Relaxed structures from a DFT study of Ga on Ru's site at the prismatic ⟨a⟩ edge dislocation in Ru (P63/mmc)

They can include metastable forms and reference structures, such as a clean host or a free molecule. Learned potentials proposed many of the starting structures, and made any amorphous part.

The defect in the dipole's cell (GaRu647), relaxed in PBEsol with the first 420 atoms held:
648
Lattice="36.5623 0 0 1.2785 27.9945 0 0 0 8.4954" pbc="T T T"
Ru 24.765 1.202 0.001
Ru 27.54 1.221 0.001
Ru 21.99 1.262 0.001
Ru 30.333 1.317 0.001
Ru 19.19 1.385 0.001
Ru 33.139 1.44 0.001
Ru 16.396 1.511 0.001
Ru 13.59 1.647 0.001
Ru 35.95 1.571 0.001
Ru 2.203 1.706 0.001
Ru 5.069 1.844 0.001
Ru 10.767 1.772 0.001
Ru 7.897 1.909 0.001
Ru 26.142 3.534 0.001
Ru 20.654 3.629 0.001
Ru 23.401 3.554 0.001
Ru 28.887 3.576 0.001
Ru 17.89 3.741 0.001
Ru 31.65 3.666 0.001
Ru 34.426 3.784 0.001
Ru 0.657 3.914 0.001
Ru 15.121 3.865 0.001
Ru 12.313 3.998 0.001
Ru 3.474 4.056 0.001
Ru 9.509 4.143 0.001
Ru 6.395 4.243 0.001
Ru 22.066 5.915 0.001
Ru 24.777 5.869 0.001
Ru 27.488 5.876 0.001
Ru 30.207 5.932 0.001
Ru 19.352 6 0.001
Ru 32.933 6.026 0.001
Ru 16.627 6.112 0.001
Ru 35.669 6.143 0.001
Ru 13.882 6.231 0.001
Ru 1.887 6.271 0.001
Ru 4.671 6.44 0
Ru 8.126 6.424 0.002
Ru 11.076 6.373 0.001
Ru 20.774 8.295 0.001
Ru 18.115 8.397 0.001
Ru 34.137 8.417 0.001
Ru 15.479 8.521 0.001
Ru 36.764 8.554 0.001
Ru 2.775 8.739 0.001
Ru 12.884 8.674 0.001
Ru 5.314 8.927 0
Ru 10.343 8.872 0.001
Ru 7.816 8.973 0
Ru 16.89 10.828 0.001
Ru 1.378 11.002 0.001
Ru 14.286 10.968 0.001
Ru 11.699 11.111 0
Ru 3.963 11.15 0
Ru 9.12 11.232 0
Ru 6.54 11.268 0
Ru 15.657 13.281 0.001
Ru 2.6 13.446 0.001
Ru 13.059 13.422 0.001
Ru 10.453 13.534 0
Ru 5.211 13.555 0
Ru 7.834 13.588 0
Ru 14.404 15.726 0.001
Ru 3.868 15.844 0.001
Ru 11.784 15.834 0.001
Ru 6.508 15.903 0
Ru 9.151 15.898 0
Ru 15.769 18.034 0.001
Ru 2.503 18.141 0.001
Ru 13.133 18.141 0.001
Ru 5.159 18.216 0.001
Ru 7.822 18.243 0
Ru 10.483 18.217 0.001
Ru 17.189 20.329 0.001
Ru 1.092 20.422 0.001
Ru 14.523 20.439 0.001
Ru 3.776 20.514 0.001
Ru 11.845 20.524 0.001
Ru 6.469 20.566 0.001
Ru 9.158 20.57 0.001
Ru 15.982 22.708 0.001
Ru 2.343 22.786 0.001
Ru 13.249 22.813 0.001
Ru 5.077 22.868 0.001
Ru 7.804 22.904 0.001
Ru 10.526 22.884 0.001
Ru 20.261 24.809 0.001
Ru 17.467 24.945 0.001
Ru 34.643 24.894 0.001
Ru 37.432 25.022 0.001
Ru 3.651 25.136 0.001
Ru 14.694 25.067 0.001
Ru 6.417 25.216 0.001
Ru 9.171 25.229 0.001
Ru 11.925 25.176 0.001
Ru 21.782 27.03 0.001
Ru 30.282 26.962 0.001
Ru 33.114 27.098 0.001
Ru 18.981 27.157 0.001
Ru 35.924 27.229 0.001
Ru 16.175 27.292 0.001
Ru 2.173 27.36 0.001
Ru 13.38 27.418 0.001
Ru 4.981 27.483 0.001
Ru 10.567 27.534 0.001
Ru 7.786 27.562 0.001
Ru 26.152 0.435 2.125
Ru 23.372 0.461 2.125
Ru 28.958 0.516 2.125
Ru 20.559 0.578 2.125
Ru 31.766 0.639 2.125
Ru 17.763 0.703 2.125
Ru 14.957 0.839 2.125
Ru 34.579 0.771 2.125
Ru 0.827 0.902 2.125
Ru 3.659 1.037 2.125
Ru 12.157 0.965 2.125
Ru 6.496 1.134 2.125
Ru 9.307 1.102 2.125
Ru 22.014 2.82 2.125
Ru 24.768 2.768 2.125
Ru 27.522 2.782 2.125
Ru 19.245 2.928 2.125
Ru 30.288 2.863 2.125
Ru 16.472 3.05 2.125
Ru 33.07 2.978 2.125
Ru 35.86 3.106 2.125
Ru 2.108 3.243 2.125
Ru 13.678 3.187 2.125
Ru 10.872 3.315 2.124
Ru 4.968 3.399 2.125
Ru 7.934 3.515 2.124
Ru 23.413 5.112 2.125
Ru 26.134 5.093 2.125
Ru 28.861 5.13 2.125
Ru 20.689 5.183 2.125
Ru 31.595 5.213 2.125
Ru 17.957 5.288 2.125
Ru 34.339 5.323 2.125
Ru 0.541 5.446 2.125
Ru 15.217 5.404 2.125
Ru 12.43 5.527 2.125
Ru 3.346 5.568 2.125
Ru 6.318 5.638 2.125
Ru 9.603 5.611 2.124
Ru 19.414 7.556 2.125
Ru 16.748 7.666 2.125
Ru 35.508 7.695 2.125
Ru 1.57 7.84 2.125
Ru 14.112 7.795 2.125
Ru 4.108 8.04 2.125
Ru 6.596 8.019 2.122
Ru 11.534 7.96 2.124
Ru 9.025 8.075 2.125
Ru 18.169 9.961 2.125
Ru 15.552 10.085 2.125
Ru 36.681 10.11 2.125
Ru 12.957 10.219 2.124
Ru 2.706 10.267 2.124
Ru 5.28 10.43 2.124
Ru 10.38 10.374 2.124
Ru 7.823 10.495 2.124
Ru 16.926 12.399 2.125
Ru 14.328 12.541 2.125
Ru 1.331 12.571 2.125
Ru 3.927 12.704 2.124
Ru 11.735 12.678 2.124
Ru 6.529 12.803 2.124
Ru 9.135 12.777 2.124
Ru 15.679 14.852 2.125
Ru 2.579 14.997 2.124
Ru 13.073 14.981 2.124
Ru 5.198 15.096 2.124
Ru 7.83 15.126 2.124
Ru 10.457 15.081 2.124
Ru 14.427 17.294 2.125
Ru 3.847 17.399 2.124
Ru 11.796 17.395 2.124
Ru 6.497 17.454 2.124
Ru 9.149 17.451 2.124
Ru 15.822 19.598 2.125
Ru 2.46 19.695 2.125
Ru 13.163 19.7 2.124
Ru 5.136 19.769 2.124
Ru 7.815 19.795 2.124
Ru 10.493 19.772 2.124
Ru 17.312 21.883 2.125
Ru 1.005 21.973 2.125
Ru 14.585 21.995 2.125
Ru 3.73 22.066 2.125
Ru 6.45 22.121 2.124
Ru 9.16 22.127 2.124
Ru 11.872 22.081 2.124
Ru 18.818 24.131 2.125
Ru 36.076 24.216 2.125
Ru 2.289 24.333 2.125
Ru 16.049 24.255 2.125
Ru 5.052 24.422 2.124
Ru 10.537 24.442 2.125
Ru 13.284 24.367 2.125
Ru 7.796 24.463 2.124
Ru 20.35 26.348 2.125
Ru 34.553 26.429 2.125
Ru 17.544 26.485 2.125
Ru 14.748 26.611 2.125
Ru 37.363 26.559 2.125
Ru 3.606 26.682 2.125
Ru 11.949 26.733 2.125
Ru 6.4 26.777 2.125
Ru 9.174 26.795 2.124
Ru 24.765 1.202 4.249
Ru 27.54 1.221 4.249
Ru 21.99 1.262 4.249
Ru 30.333 1.317 4.249
Ru 19.19 1.385 4.249
Ru 33.139 1.44 4.249
Ru 16.396 1.511 4.249
Ru 13.59 1.647 4.249
Ru 35.95 1.571 4.249
Ru 2.203 1.706 4.249
Ru 5.069 1.844 4.248
Ru 10.767 1.772 4.249
Ru 7.897 1.909 4.248
Ru 26.142 3.534 4.249
Ru 20.654 3.629 4.249
Ru 23.401 3.554 4.249
Ru 28.887 3.576 4.249
Ru 17.89 3.741 4.249
Ru 31.65 3.666 4.249
Ru 34.426 3.784 4.249
Ru 0.657 3.914 4.249
Ru 15.121 3.864 4.249
Ru 12.313 3.998 4.249
Ru 3.474 4.056 4.248
Ru 9.509 4.143 4.249
Ru 6.395 4.243 4.249
Ru 22.066 5.915 4.249
Ru 24.777 5.869 4.249
Ru 27.488 5.876 4.249
Ru 30.207 5.932 4.249
Ru 19.352 6 4.249
Ru 32.933 6.026 4.249
Ru 16.627 6.112 4.249
Ru 35.669 6.143 4.249
Ru 13.882 6.231 4.248
Ru 1.887 6.271 4.248
Ru 4.671 6.439 4.248
Ru 8.126 6.424 4.25
Ru 11.076 6.373 4.249
Ru 20.774 8.295 4.249
Ru 18.115 8.397 4.249
Ru 34.137 8.417 4.249
Ru 15.479 8.521 4.249
Ru 36.764 8.554 4.249
Ru 2.775 8.739 4.248
Ru 12.884 8.674 4.248
Ru 5.314 8.927 4.248
Ru 10.343 8.872 4.249
Ru 7.816 8.973 4.247
Ru 16.89 10.828 4.249
Ru 1.378 11.002 4.248
Ru 14.286 10.968 4.249
Ru 11.699 11.111 4.248
Ru 3.963 11.15 4.248
Ru 9.12 11.232 4.248
Ru 6.54 11.268 4.248
Ru 15.657 13.281 4.249
Ru 2.6 13.446 4.248
Ru 13.059 13.422 4.248
Ru 10.453 13.534 4.248
Ru 5.211 13.555 4.248
Ru 7.834 13.588 4.248
Ru 14.404 15.726 4.248
Ru 3.868 15.844 4.248
Ru 11.784 15.834 4.248
Ru 6.508 15.903 4.248
Ru 9.151 15.898 4.248
Ru 15.769 18.034 4.249
Ru 2.503 18.141 4.248
Ru 13.133 18.141 4.248
Ru 5.159 18.216 4.248
Ru 7.822 18.243 4.248
Ru 10.483 18.217 4.248
Ru 17.189 20.329 4.249
Ru 1.092 20.422 4.249
Ru 14.523 20.439 4.248
Ru 3.776 20.514 4.248
Ru 11.845 20.524 4.248
Ru 6.469 20.566 4.248
Ru 9.158 20.57 4.248
Ru 15.982 22.708 4.249
Ru 2.343 22.786 4.249
Ru 13.249 22.813 4.248
Ru 5.077 22.868 4.248
Ru 7.804 22.904 4.248
Ru 10.526 22.884 4.248
Ru 20.261 24.809 4.249
Ru 17.467 24.945 4.249
Ru 34.643 24.894 4.249
Ru 37.432 25.022 4.249
Ru 3.651 25.136 4.249
Ru 14.694 25.067 4.249
Ru 6.417 25.216 4.248
Ru 9.171 25.229 4.248
Ru 11.925 25.176 4.248
Ru 21.782 27.03 4.249
Ru 30.282 26.962 4.249
Ru 33.114 27.098 4.249
Ru 18.981 27.157 4.249
Ru 35.924 27.229 4.249
Ru 16.175 27.292 4.249
Ru 2.173 27.36 4.249
Ru 13.38 27.418 4.249
Ru 4.981 27.483 4.249
Ru 10.567 27.534 4.248
Ru 7.786 27.562 4.248
Ru 26.152 0.435 6.373
Ru 23.372 0.461 6.373
Ru 28.958 0.516 6.373
Ru 20.559 0.578 6.373
Ru 31.766 0.639 6.373
Ru 17.763 0.703 6.373
Ru 14.957 0.839 6.372
Ru 34.579 0.771 6.373
Ru 0.827 0.902 6.372
Ru 3.659 1.037 6.372
Ru 12.157 0.965 6.373
Ru 6.496 1.134 6.372
Ru 9.307 1.102 6.372
Ru 22.014 2.82 6.373
Ru 24.768 2.768 6.373
Ru 27.522 2.782 6.373
Ru 19.245 2.928 6.373
Ru 30.288 2.863 6.373
Ru 16.472 3.05 6.373
Ru 33.07 2.978 6.373
Ru 35.86 3.106 6.372
Ru 2.108 3.243 6.372
Ru 13.678 3.187 6.373
Ru 10.872 3.315 6.372
Ru 4.968 3.399 6.372
Ru 7.934 3.515 6.372
Ru 23.413 5.112 6.373
Ru 26.134 5.093 6.373
Ru 28.861 5.13 6.373
Ru 20.689 5.183 6.373
Ru 31.595 5.213 6.373
Ru 17.957 5.288 6.373
Ru 34.339 5.323 6.372
Ru 0.541 5.446 6.372
Ru 15.217 5.404 6.373
Ru 12.43 5.527 6.373
Ru 3.346 5.568 6.373
Ru 6.318 5.638 6.373
Ru 9.602 5.611 6.372
Ru 19.414 7.556 6.373
Ru 16.748 7.666 6.373
Ru 35.508 7.695 6.373
Ru 1.57 7.84 6.373
Ru 14.112 7.795 6.372
Ru 4.108 8.04 6.372
Ru 6.596 8.019 6.37
Ru 11.534 7.96 6.372
Ru 9.025 8.075 6.372
Ru 18.169 9.961 6.373
Ru 15.552 10.085 6.372
Ru 36.681 10.11 6.372
Ru 12.957 10.219 6.372
Ru 2.706 10.267 6.372
Ru 5.28 10.43 6.371
Ru 10.38 10.374 6.372
Ru 7.823 10.495 6.371
Ru 16.926 12.399 6.372
Ru 14.328 12.541 6.372
Ru 1.331 12.571 6.372
Ru 3.927 12.704 6.372
Ru 11.735 12.678 6.372
Ru 6.529 12.803 6.371
Ru 9.135 12.777 6.371
Ru 15.679 14.852 6.372
Ru 2.579 14.997 6.372
Ru 13.073 14.981 6.372
Ru 5.198 15.096 6.371
Ru 7.83 15.126 6.372
Ru 10.457 15.081 6.371
Ru 14.427 17.294 6.372
Ru 3.847 17.399 6.372
Ru 11.796 17.395 6.372
Ru 6.497 17.454 6.372
Ru 9.149 17.451 6.372
Ru 15.822 19.598 6.372
Ru 2.46 19.695 6.372
Ru 13.163 19.7 6.372
Ru 5.136 19.769 6.372
Ru 7.815 19.795 6.372
Ru 10.493 19.772 6.372
Ru 17.312 21.883 6.372
Ru 1.005 21.973 6.372
Ru 14.585 21.995 6.372
Ru 3.73 22.066 6.372
Ru 6.45 22.121 6.372
Ru 9.16 22.127 6.372
Ru 11.872 22.081 6.372
Ru 18.818 24.131 6.372
Ru 36.076 24.216 6.373
Ru 2.289 24.333 6.372
Ru 16.049 24.255 6.372
Ru 5.052 24.422 6.372
Ru 10.537 24.442 6.372
Ru 13.284 24.367 6.372
Ru 7.796 24.463 6.372
Ru 20.35 26.348 6.372
Ru 34.553 26.429 6.373
Ru 17.544 26.485 6.372
Ru 14.748 26.611 6.372
Ru 37.363 26.559 6.372
Ru 3.606 26.682 6.372
Ru 11.949 26.733 6.372
Ru 6.4 26.777 6.372
Ru 9.174 26.795 6.372
Ru 23.444 8.224 0.001
Ru 26.122 8.199 0.001
Ru 28.802 8.226 0.001
Ru 31.477 8.304 0.002
Ru 24.786 10.543 0.003
Ru 27.44 10.539 0.002
Ru 22.143 10.601 0.001
Ru 30.091 10.597 0.003
Ru 19.509 10.703 0.002
Ru 32.725 10.704 0.001
Ru 35.343 10.842 0.001
Ru 23.479 12.916 0.001
Ru 26.105 12.864 0
Ru 28.74 12.895 0.001
Ru 20.865 13.018 0.002
Ru 31.357 13.002 0.002
Ru 18.258 13.145 0.002
Ru 33.964 13.14 0.002
Ru 36.562 13.296 0.001
Ru 22.205 15.319 0
Ru 32.604 15.427 0.001
Ru 19.613 15.457 0.001
Ru 17.012 15.596 0.002
Ru 35.199 15.59 0.001
Ru 1.245 15.731 0.001
Ru 23.565 17.626 0.006
Ru 31.23 17.731 0.005
Ru 20.987 17.777 0.003
Ru 18.39 17.91 0.002
Ru 33.816 17.888 0.003
Ru 36.428 18.024 0.002
Ru 24.924 19.917 0.033
Ru 29.833 19.959 0.017
Ru 19.829 20.2 0.002
Ru 32.368 20.159 -0.001
Ru 34.992 20.303 0.002
Ru 24.321 22.383 0.004
Ru 27.603 22.363 0.015
Ru 30.594 22.43 0.002
Ru 21.504 22.469 0.001
Ru 18.72 22.591 0.001
Ru 33.398 22.553 0.001
Ru 36.162 22.677 0.001
Ru 25.994 24.484 0
Ru 28.969 24.594 0.002
Ru 23.065 24.684 0
Ru 31.83 24.755 0.001
Ru 24.631 26.895 0.001
Ru 27.442 26.862 0.001
Ru 24.78 7.427 2.125
Ru 27.47 7.431 2.125
Ru 22.092 7.471 2.125
Ru 30.161 7.485 2.125
Ru 32.847 7.575 2.125
Ru 23.453 9.779 2.125
Ru 26.114 9.75 2.125
Ru 28.779 9.777 2.125
Ru 20.804 9.856 2.125
Ru 31.434 9.857 2.125
Ru 34.069 9.975 2.125
Ru 24.793 12.107 2.125
Ru 27.43 12.09 2.125
Ru 22.154 12.162 2.125
Ru 30.061 12.163 2.125
Ru 19.535 12.271 2.125
Ru 32.69 12.265 2.125
Ru 35.297 12.41 2.125
Ru 26.089 14.384 2.125
Ru 28.736 14.423 2.126
Ru 23.488 14.471 2.125
Ru 20.879 14.577 2.125
Ru 31.331 14.561 2.125
Ru 18.283 14.716 2.125
Ru 33.936 14.703 2.125
Ru 36.532 14.86 2.125
Ga 27.405 16.676 2.126
Ru 24.836 16.762 2.125
Ru 29.962 16.848 2.126
Ru 22.263 16.886 2.125
Ru 19.659 17.03 2.125
Ru 32.54 16.996 2.125
Ru 17.049 17.167 2.125
Ru 35.152 17.156 2.125
Ru 1.211 17.294 2.125
Ru 23.611 19.125 2.125
Ru 26.183 19.052 2.126
Ru 28.587 19.109 2.125
Ru 21.068 19.329 2.125
Ru 31.159 19.256 2.125
Ru 33.73 19.448 2.125
Ru 18.464 19.473 2.125
Ru 36.36 19.582 2.125
Ru 22.853 21.626 2.125
Ru 25.764 21.567 2.122
Ru 29.279 21.558 2.125
Ru 32.057 21.727 2.125
Ru 20.052 21.765 2.125
Ru 34.832 21.856 2.125
Ru 27.528 23.759 2.125
Ru 24.421 23.867 2.125
Ru 30.468 23.948 2.126
Ru 21.626 23.999 2.125
Ru 33.281 24.085 2.125
Ru 26.041 26.088 2.125
Ru 23.168 26.226 2.125
Ru 28.869 26.153 2.125
Ru 31.738 26.294 2.125
Ru 23.444 8.224 4.249
Ru 26.122 8.199 4.25
Ru 28.802 8.226 4.25
Ru 31.477 8.304 4.249
Ru 24.786 10.543 4.248
Ru 27.44 10.539 4.249
Ru 22.143 10.602 4.249
Ru 30.091 10.597 4.247
Ru 19.509 10.703 4.249
Ru 32.725 10.704 4.249
Ru 35.343 10.842 4.248
Ru 23.479 12.916 4.25
Ru 20.865 13.018 4.248
Ru 31.357 13.002 4.249
Ru 18.258 13.145 4.249
Ru 33.964 13.14 4.248
Ru 36.562 13.297 4.248
Ru 32.604 15.427 4.25
Ru 19.612 15.457 4.249
Ru 17.012 15.597 4.248
Ru 35.199 15.59 4.249
Ru 1.246 15.731 4.248
Ru 23.565 17.626 4.245
Ru 31.23 17.731 4.245
Ru 20.987 17.777 4.247
Ru 18.39 17.91 4.248
Ru 33.815 17.888 4.247
Ru 36.428 18.024 4.248
Ru 24.924 19.918 4.217
Ru 29.832 19.96 4.233
Ru 19.829 20.2 4.248
Ru 34.992 20.303 4.248
Ru 24.322 22.382 4.246
Ru 27.604 22.363 4.235
Ru 30.593 22.43 4.248
Ru 21.505 22.469 4.249
Ru 18.721 22.591 4.249
Ru 33.398 22.553 4.25
Ru 36.161 22.676 4.249
Ru 28.969 24.594 4.248
Ru 31.83 24.755 4.25
Ru 24.631 26.895 4.249
Ru 27.443 26.862 4.25
Ru 26.105 12.864 4.251
Ru 28.74 12.895 4.25
Ru 24.809 15.222 4.254
Ru 27.405 15.182 4.287
Ru 22.205 15.32 4.251
Ru 30.004 15.294 4.251
Ru 26.129 17.506 4.277
Ru 28.65 17.574 4.278
Ru 22.414 20.04 4.252
Ru 27.352 19.991 4.347
Ru 32.368 20.159 4.25
Ru 25.994 24.484 4.251
Ru 23.065 24.684 4.25
Ru 24.779 7.426 6.373
Ru 27.47 7.431 6.373
Ru 22.092 7.471 6.373
Ru 30.162 7.483 6.373
Ru 32.846 7.576 6.373
Ru 23.452 9.778 6.373
Ru 26.114 9.752 6.373
Ru 28.779 9.779 6.373
Ru 20.803 9.855 6.373
Ru 31.434 9.856 6.373
Ru 34.07 9.973 6.373
Ru 24.784 12.094 6.373
Ru 27.43 12.088 6.373
Ru 30.071 12.149 6.373
Ru 22.152 12.163 6.373
Ru 19.534 12.27 6.373
Ru 32.692 12.266 6.373
Ru 35.299 12.408 6.372
Ru 26.096 14.397 6.373
Ru 28.736 14.431 6.373
Ru 23.485 14.461 6.373
Ru 20.878 14.575 6.373
Ru 31.336 14.551 6.373
Ru 18.28 14.715 6.373
Ru 33.937 14.701 6.373
Ru 36.535 14.859 6.373
Ru 27.401 16.723 6.373
Ru 24.814 16.76 6.373
Ru 29.983 16.84 6.373
Ru 22.242 16.888 6.373
Ru 19.654 17.03 6.373
Ru 32.56 16.996 6.373
Ru 17.049 17.167 6.373
Ru 35.156 17.157 6.373
Ru 1.212 17.294 6.372
Ru 26.109 19.014 6.373
Ru 23.601 19.128 6.373
Ru 28.644 19.057 6.373
Ru 21.058 19.322 6.373
Ru 31.168 19.255 6.373
Ru 33.738 19.443 6.373
Ru 18.462 19.474 6.373
Ru 36.363 19.582 6.373
Ru 22.858 21.625 6.372
Ru 25.79 21.559 6.373
Ru 29.26 21.55 6.374
Ru 32.05 21.725 6.373
Ru 20.054 21.764 6.373
Ru 34.831 21.856 6.373
Ru 27.534 23.746 6.372
Ru 24.425 23.853 6.372
Ru 30.463 23.938 6.373
Ru 21.625 23.998 6.372
Ru 33.281 24.085 6.373
Ru 26.04 26.087 6.373
Ru 23.171 26.225 6.373
Ru 28.871 26.15 6.373
Ru 31.735 26.292 6.373
Ru 27.352 19.991 8.4
Ru 24.808 15.221 8.492
Ru 27.405 15.182 8.459
Ru 30.004 15.294 8.494
Ru 26.129 17.505 8.47
Ru 28.65 17.575 8.468
Ru 22.414 20.041 8.494
